Relaxed surfaces of CuZn2GaTe4 (I-42m)

Miller indices refer to the conventional cell with roughly a = 6.0 Å, c = 12.1 Å. A slab's termination, or an adsorbate's site, needn't be the most stable one. Unless it was free, the lattice is the bulk crystal's, which may come from another functional.

A (102) slab (5 Cu, 5 Ga, 20 Te and 10 Zn atoms), relaxed in r2SCAN+rVV10:
40
Lattice="6.05 0 0 0 17.0744 0 0 0 22.8777" pbc="T T F"
Te 1.485 12.8 6.891
Te 1.481 0.005 6.959
Te 1.431 8.523 7.001
Te 1.505 4.203 7.066
Cu 2.608 10.677 7.638
Zn 2.68 14.886 7.7
Ga 2.701 2.042 7.818
Zn 2.685 6.43 7.756
Zn 0.219 12.784 9.141
Ga 0.103 8.59 9.23
Te 4.608 10.705 9.164
Cu 0.237 17.043 9.234
Zn 0.079 4.261 9.312
Te 4.723 14.975 9.288
Te 4.704 2.037 9.422
Te 4.634 6.407 9.405
Zn 3.128 10.7 11.308
Cu 3.065 6.393 11.439
Te 1.618 8.522 11.416
Te 1.591 12.828 11.445
Ga 3.21 14.931 11.439
Te 1.591 17.033 11.433
Te 1.618 4.265 11.462
Zn 3.128 2.087 11.569
Te 4.634 6.379 13.472
Te 4.704 10.75 13.455
Ga 0.103 4.197 13.648
Zn 0.079 8.526 13.565
Cu 0.237 12.819 13.643
Te 4.723 14.886 13.59
Zn 0.219 0.003 13.737
Te 4.608 2.082 13.713
Zn 2.685 6.357 15.121
Ga 2.701 10.745 15.06
Cu 2.608 2.11 15.239
Zn 2.68 14.976 15.178
Te 1.505 8.583 15.811
Te 1.431 4.264 15.877
Te 1.481 12.782 15.919
Te 1.485 17.062 15.986

A (101) slab (6 Cu, 6 Ga, 24 Te and 12 Zn atoms), relaxed in r2SCAN+rVV10:
48
Lattice="6.05 0 0 0 13.4806 0 0 0 30.4796" pbc="T T F"
Te 1.363 4.798 7.585
Te 4.305 11.329 7.627
Cu 5.983 12.982 8.113
Zn 2.763 3.221 8.894
Te 4.462 7.336 8.977
Zn 5.674 9.594 8.994
Te 1.692 0.767 9.174
Ga 0.111 5.468 9.717
Ga 3.109 12.113 9.833
Te 4.638 3.429 10.603
Te 1.563 10.104 10.601
Zn 3.114 7.99 11.122
Zn 0.05 1.311 11.194
Te 1.569 6.012 11.861
Te 4.632 12.732 11.889
Cu 3.064 4.036 12.536
Cu 0.05 10.742 12.568
Te 1.581 2.049 13.212
Te 4.596 8.762 13.178
Zn 0.038 6.71 13.871
Zn 3.06 13.46 13.882
Te 4.535 4.689 14.537
Te 1.53 11.423 14.541
Ga 3.059 9.389 15.225
Ga 0.034 2.686 15.254
Te 4.555 0.652 15.939
Te 1.51 7.386 15.942
Zn 3.063 5.365 16.609
Zn 0.035 12.095 16.598
Te 1.571 3.313 17.302
Te 4.606 10.026 17.268
Cu 3.075 1.333 17.912
Cu 0.039 8.04 17.944
Te 4.594 6.064 18.619
Te 1.607 12.823 18.59
Zn 3.075 10.764 19.286
Zn 0.089 4.085 19.358
Te 4.588 1.971 19.879
Te 1.613 8.646 19.876
Ga 0.084 13.442 20.647
Ga 3.136 6.607 20.763
Te 4.717 11.308 21.306
Zn 2.649 2.482 21.486
Te 1.437 4.739 21.503
Zn 5.788 8.854 21.586
Cu 2.958 12.573 22.366
Te 1.28 0.747 22.853
Te 4.388 7.278 22.894

A (110) slab (5 Cu, 5 Ga, 20 Te and 10 Zn atoms), relaxed in r2SCAN+rVV10 with the first 16 atoms held:
40
Lattice="7.388 0 0 -2.4336 6.9757 0 0 0 33.5534" pbc="T T F"
Cu 0 0 13.589
Te 0.008 2.566 13.589
Ga 2.477 3.488 13.589
Te 2.535 6.122 13.589
Zn 3.694 0 15.728
Zn -1.217 3.488 15.728
Te -1.228 6.119 15.686
Te 3.683 2.632 15.771
Ga 0 0 17.867
Te 0.057 2.635 17.867
Cu 2.477 3.488 17.867
Te 2.486 6.054 17.867
Zn 3.694 0 20.006
Te 3.683 2.632 19.964
Zn -1.217 3.488 20.006
Te -1.228 6.119 20.049
Te 3.557 2.721 6.851
Te -1.323 6.187 7.105
Zn 3.378 0.365 7.741
Zn 5.722 3.666 7.741
Cu 2.605 3.397 9.146
Ga 7.344 0.031 9.305
Te 0.1 2.661 9.334
Te 2.475 6.004 9.334
Te 3.683 2.631 11.383
Zn -1.214 3.5 11.465
Te -1.249 6.134 11.486
Zn 1.25 6.969 11.465
Cu 7.37 0.013 22.133
Ga 2.48 3.486 22.133
Te 0.004 2.582 22.161
Te 2.518 6.121 22.161
Te -1.2 6.1 24.2
Te 3.703 2.617 24.291
Zn -1.182 3.463 24.367
Zn 1.296 6.951 24.367
Cu 2.098 3.757 25.849
Ga 7.021 0.261 25.875
Te -0.051 2.694 26.613
Te 2.394 6.137 26.613
